Relaxed structures from a DFT study of the reaction SiF4(g) → SiF3* + F* (dissociative adsorption; the two halves go to the two atoms of one dimer) at whichever two nearby dimer atoms give the lowest path (bare Si and bare Si) on clean Si(001)-2×1

They can include metastable forms and reference structures, such as a clean host or a free molecule. Learned potentials proposed many of the starting structures, and made any amorphous part.

A slab (F4H32Si113), relaxed in r2SCAN+rVV10 with the first 64 atoms held:
149
Lattice="15.3748 0 0 0 15.3748 0 0 0 27.5" pbc="T T F"
H 1.922 0.789 6
H 5.766 0.789 6
H 9.609 0.789 6
H 13.453 0.789 6
H 1.922 3.055 6
H 5.766 3.055 6
H 9.609 3.055 6
H 13.453 3.055 6
H 1.922 4.633 6
H 5.766 4.633 6
H 9.609 4.633 6
H 13.453 4.633 6
H 1.922 6.899 6
H 5.766 6.899 6
H 9.609 6.899 6
H 13.453 6.899 6
H 1.922 8.476 6
H 5.766 8.476 6
H 9.609 8.476 6
H 13.453 8.476 6
H 1.922 10.742 6
H 5.766 10.742 6
H 9.609 10.742 6
H 13.453 10.742 6
H 1.922 12.32 6
H 5.766 12.32 6
H 9.609 12.32 6
H 13.453 12.32 6
H 1.922 14.586 6
H 5.766 14.586 6
H 9.609 14.586 6
H 13.453 14.586 6
Si 1.922 1.922 6.968
Si 5.766 1.922 6.968
Si 9.609 1.922 6.968
Si 13.453 1.922 6.968
Si 1.922 5.766 6.968
Si 5.766 5.766 6.968
Si 9.609 5.766 6.968
Si 13.453 5.766 6.968
Si 1.922 9.609 6.968
Si 5.766 9.609 6.968
Si 9.609 9.609 6.968
Si 13.453 9.609 6.968
Si 1.922 13.453 6.968
Si 5.766 13.453 6.968
Si 9.609 13.453 6.968
Si 13.453 13.453 6.968
Si 0 1.922 8.327
Si 3.844 1.922 8.327
Si 7.687 1.922 8.327
Si 11.531 1.922 8.327
Si 0 5.766 8.327
Si 3.844 5.766 8.327
Si 7.687 5.766 8.327
Si 11.531 5.766 8.327
Si 0 9.609 8.327
Si 3.844 9.609 8.327
Si 7.687 9.609 8.327
Si 11.531 9.609 8.327
Si 0 13.453 8.327
Si 3.844 13.453 8.327
Si 7.687 13.453 8.327
Si 11.531 13.453 8.327
Si 3.86 0 9.687
Si 7.622 0 9.682
Si 11.545 0 9.689
Si 15.311 0 9.682
Si 3.901 3.842 9.679
Si 7.669 3.841 9.684
Si 11.588 3.845 9.689
Si 15.355 3.843 9.685
Si 3.859 7.687 9.685
Si 7.629 7.688 9.678
Si 11.562 7.687 9.678
Si 15.315 7.688 9.681
Si 3.903 11.533 9.678
Si 7.674 11.532 9.687
Si 11.589 11.53 9.689
Si 15.356 11.532 9.685
Si 1.89 0 10.942
Si 9.573 0 10.945
Si 1.949 3.844 10.941
Si 1.892 7.687 10.944
Si 9.592 7.688 10.922
Si 1.952 11.533 10.938
Si 9.629 3.844 10.953
Si 9.634 11.525 10.96
Si 5.738 0 11.145
Si 13.426 0 11.144
Si 5.788 3.835 11.131
Si 13.48 3.843 11.144
Si 5.742 7.687 11.133
Si 13.434 7.688 11.143
Si 5.79 11.54 11.131
Si 13.481 11.532 11.145
Si 1.924 1.923 12.268
Si 9.608 1.919 12.281
Si 1.92 5.764 12.272
Si 9.638 5.779 12.251
Si 1.927 9.613 12.266
Si 9.65 9.589 12.265
Si 1.925 13.453 12.268
Si 9.609 13.456 12.281
Si 5.749 5.757 12.529
Si 5.752 9.617 12.528
Si 5.766 1.923 12.555
Si 13.459 1.92 12.555
Si 13.457 5.764 12.551
Si 13.46 9.611 12.553
Si 5.767 13.452 12.554
Si 13.459 13.456 12.554
Si 7.79 5.789 13.749
Si 0.113 1.815 13.808
Si 7.79 1.803 13.82
Si 3.738 2.033 13.805
Si 11.431 2.02 13.811
Si 3.736 5.653 13.804
Si 11.415 5.7 13.773
Si 0.106 5.873 13.811
Si 0.114 9.504 13.802
Si 7.793 9.582 13.751
Si 3.739 9.725 13.802
Si 11.428 9.675 13.797
Si 3.74 13.344 13.805
Si 11.431 13.36 13.81
Si 0.114 13.561 13.808
Si 7.791 13.572 13.82
Si 2.863 0.001 14.54
Si 0.994 3.846 14.545
Si 8.731 3.804 14.536
Si 2.864 7.69 14.53
Si 0.999 11.531 14.541
Si 8.731 11.57 14.535
Si 10.532 0.003 14.555
Si 10.887 7.681 14.943
Si 8.486 7.685 14.975
Si 10.942 3.865 15.229
Si 10.939 11.519 15.233
Si 0.64 0.001 15.265
Si 8.304 0 15.284
Si 3.221 3.844 15.271
Si 0.646 7.69 15.258
Si 3.225 11.533 15.271
F 7.899 7.689 16.472
F 13.06 6.676 17.106
Si 11.695 7.476 17.111
F 11.986 8.862 17.809
F 10.702 6.683 18.047

A slab (F4H32Si113), relaxed in r2SCAN+rVV10 with the first 64 atoms held:
149
Lattice="15.3748 0 0 0 15.3748 0 0 0 27.5" pbc="T T F"
H 1.922 0.789 6
H 5.766 0.789 6
H 9.609 0.789 6
H 13.453 0.789 6
H 1.922 3.055 6
H 5.766 3.055 6
H 9.609 3.055 6
H 13.453 3.055 6
H 1.922 4.633 6
H 5.766 4.633 6
H 9.609 4.633 6
H 13.453 4.633 6
H 1.922 6.899 6
H 5.766 6.899 6
H 9.609 6.899 6
H 13.453 6.899 6
H 1.922 8.476 6
H 5.766 8.476 6
H 9.609 8.476 6
H 13.453 8.476 6
H 1.922 10.742 6
H 5.766 10.742 6
H 9.609 10.742 6
H 13.453 10.742 6
H 1.922 12.32 6
H 5.766 12.32 6
H 9.609 12.32 6
H 13.453 12.32 6
H 1.922 14.586 6
H 5.766 14.586 6
H 9.609 14.586 6
H 13.453 14.586 6
Si 1.922 1.922 6.968
Si 5.766 1.922 6.968
Si 9.609 1.922 6.968
Si 13.453 1.922 6.968
Si 1.922 5.766 6.968
Si 5.766 5.766 6.968
Si 9.609 5.766 6.968
Si 13.453 5.766 6.968
Si 1.922 9.609 6.968
Si 5.766 9.609 6.968
Si 9.609 9.609 6.968
Si 13.453 9.609 6.968
Si 1.922 13.453 6.968
Si 5.766 13.453 6.968
Si 9.609 13.453 6.968
Si 13.453 13.453 6.968
Si 0 1.922 8.327
Si 3.844 1.922 8.327
Si 7.687 1.922 8.327
Si 11.531 1.922 8.327
Si 0 5.766 8.327
Si 3.844 5.766 8.327
Si 7.687 5.766 8.327
Si 11.531 5.766 8.327
Si 0 9.609 8.327
Si 3.844 9.609 8.327
Si 7.687 9.609 8.327
Si 11.531 9.609 8.327
Si 0 13.453 8.327
Si 3.844 13.453 8.327
Si 7.687 13.453 8.327
Si 11.531 13.453 8.327
Si 3.859 0.002 9.68
Si 15.32 0.004 9.673
Si 3.905 3.843 9.679
Si 7.679 3.841 9.69
Si 11.589 3.843 9.693
Si 15.351 3.845 9.692
Si 3.854 7.685 9.681
Si 7.638 7.691 9.685
Si 11.56 7.691 9.687
Si 15.317 7.685 9.676
Si 3.897 11.533 9.674
Si 7.663 11.533 9.678
Si 11.592 11.533 9.683
Si 15.354 11.53 9.684
Si 7.632 15.369 9.69
Si 11.544 15.367 9.695
Si 1.894 0.004 10.94
Si 1.952 3.847 10.939
Si 1.89 7.686 10.943
Si 1.947 11.53 10.939
Si 9.628 11.514 10.933
Si 9.64 3.843 10.968
Si 9.593 7.682 10.953
Si 9.577 15.353 10.978
Si 5.734 0.012 11.133
Si 13.44 0.017 11.126
Si 5.793 3.846 11.133
Si 5.737 7.679 11.12
Si 13.445 7.678 11.137
Si 5.781 11.535 11.123
Si 13.478 11.519 11.145
Si 13.474 3.86 11.159
Si 1.929 1.925 12.265
Si 9.609 1.91 12.293
Si 1.926 5.764 12.272
Si 9.668 5.77 12.288
Si 1.923 9.61 12.267
Si 9.673 9.62 12.268
Si 9.604 13.394 12.302
Si 1.926 13.454 12.26
Si 5.762 1.93 12.549
Si 5.762 5.768 12.537
Si 5.731 9.604 12.508
Si 13.461 9.592 12.548
Si 5.731 13.461 12.526
Si 13.502 13.47 12.511
Si 13.465 1.926 12.553
Si 13.434 5.778 12.579
Si 7.774 9.546 13.701
Si 0.119 1.823 13.804
Si 7.785 1.837 13.808
Si 3.741 2.037 13.806
Si 11.444 2.043 13.822
Si 3.745 5.663 13.8
Si 7.806 5.835 13.753
Si 11.409 5.847 13.844
Si 0.108 5.878 13.806
Si 0.111 9.491 13.805
Si 11.447 9.485 13.804
Si 3.733 9.714 13.798
Si 3.728 13.349 13.803
Si 11.492 13.441 13.762
Si 0.125 13.563 13.803
Si 7.727 13.587 13.81
Si 2.857 0.009 14.539
Si 10.52 0.038 14.543
Si 8.703 3.846 14.547
Si 1.006 3.855 14.537
Si 2.866 7.686 14.549
Si 0.993 11.521 14.532
Si 8.512 11.557 14.538
Si 10.88 11.489 14.913
Si 8.608 7.709 14.966
Si 8.292 0.015 15.247
Si 10.915 3.912 15.161
Si 0.635 0.006 15.261
Si 3.232 3.851 15.266
Si 0.639 7.684 15.272
Si 10.999 7.693 15.306
Si 3.219 11.529 15.259
F 5.722 7.813 16.4
F 11.257 11.537 16.472
Si 7.254 7.804 16.838
F 7.463 9.121 17.688
F 7.417 6.579 17.822
